Relaxed crystal structures

EuSnF7 (P21), relaxed in r2SCAN:
{"group": "P2_1", "cell": {"a": 6.093, "b": 5.705, "c": 8.238, "beta": 102.3}, "sites": [["Eu", "2a", 0.1576, 0, 0.1887], ["Sn", "2a", 0.3108, -0.0099, 0.7252], ["F", "2a", 0.0563, 0.2075, 0.7111], ["F", "2a", 0.0476, 0.3141, 0.0269], ["F", "2a", 0.1117, 0.7127, 0.7075], ["F", "2a", 0.2632, -0.0009, 0.4822], ["F", "2a", 0.3655, -0.0135, 0.9693], ["F", "2a", 0.4645, 0.744, 0.261], ["F", "2a", 0.4401, 0.2687, 0.2693]]}

AuSnF8 (C2/m), relaxed in r2SCAN:
{"group": "C2/m", "cell": {"a": 9.767, "b": 5.843, "c": 4.833, "beta": 89.75}, "sites": [["Au", "2a", 0, 0, 0], ["Sn", "2d", 0, 0.5, 0.5], ["F", "4i", 0.1507, 0, 0.2472], ["F", "4i", 0.3402, 0, 0.7194], ["F", "8j", 0.0836, 0.2555, 0.7546]]}

PdF4 (Cmce), no spin, relaxed in r2SCAN:
{"group": "Cmce", "cell": {"a": 5.412, "b": 9.697, "c": 4.646}, "sites": [["Pd", "4a", 0, 0, 0], ["F", "8e", 0.25, 0.0851, 0.25], ["F", "8f", 0, 0.1558, 0.7587]]}

PdSnF8 (C2/c), relaxed in r2SCAN:
{"group": "C2/c", "cell": {"a": 9.828, "b": 5.739, "c": 9.504, "beta": 89.62}, "sites": [["Pd", "4e", 0, 0.0022, 0.25], ["Sn", "4c", 0.25, 0.25, 0], ["F", "8f", 0.8399, 0.0001, 0.3704], ["F", "8f", 0.0854, 0.7573, 0.3703], ["F", "8f", 0.0783, 0.224, 0.3652], ["F", "8f", 0.668, 0.0076, 0.6028]]}

AuSnF8 (Cm), relaxed in r2SCAN:
{"group": "Cm", "cell": {"a": 8.014, "b": 13.014, "c": 7.263, "beta": 107.15}, "sites": [["Sn", "4b", 0, 0.2511, 0], ["Au", "2a", -0.0041, 0, 0.2655], ["Au", "2a", 0.5062, 0, 0.7477], ["F", "4b", 0.2515, 0.2823, 0.0039], ["F", "4b", 0.0447, 0.3083, 0.2463], ["F", "4b", 0.9644, 0.1845, 0.7634], ["F", "4b", 0.0903, 0.108, 0.129], ["F", "4b", 0.4061, 0.1108, 0.8796], ["F", "4b", 0.9089, 0.1032, 0.3903], ["F", "4b", 0.5989, 0.1044, 0.629], ["F", "2a", 0.212, 0, 0.4698], ["F", "2a", 0.7815, 0, 0.0562]]}

AuSnF8 (P-1), no spin, relaxed in r2SCAN:
{"group": "P-1", "cell": {"a": 7.423, "b": 7.997, "c": 5.682, "alpha": 113.91, "beta": 67.51, "gamma": 100.34}, "sites": [["Sn", "1a", 0, 0, 0], ["Sn", "1c", 0, 0.5, 0], ["Au", "1d", 0.5, 0, 0], ["Au", "1e", 0.5, 0.5, 0], ["F", "2i", 0.0124, 0.1632, 0.3403], ["F", "2i", 0.5625, 0.7141, 0.2711], ["F", "2i", 0.8155, 0.4968, 0.3344], ["F", "2i", 0.2974, 0.9414, 0.2864], ["F", "2i", 0.306, 0.9667, 0.8306], ["F", "2i", 0.0274, 0.2208, 0.8916], ["F", "2i", 0.783, 0.444, 0.8347], ["F", "2i", 0.5557, 0.7466, 0.7969]]}

PtSnF8 (C2/c), relaxed in r2SCAN:
{"group": "C2/c", "cell": {"a": 9.871, "b": 5.716, "c": 9.549, "beta": 88.83}, "sites": [["Pt", "4e", 0, -0.0063, 0.25], ["Sn", "4c", 0.25, 0.25, 0], ["F", "8f", 0.8379, -0.0071, 0.3721], ["F", "8f", 0.0853, 0.7493, 0.3733], ["F", "8f", 0.0785, 0.2173, 0.368], ["F", "8f", 0.6687, 0.0141, 0.6097]]}
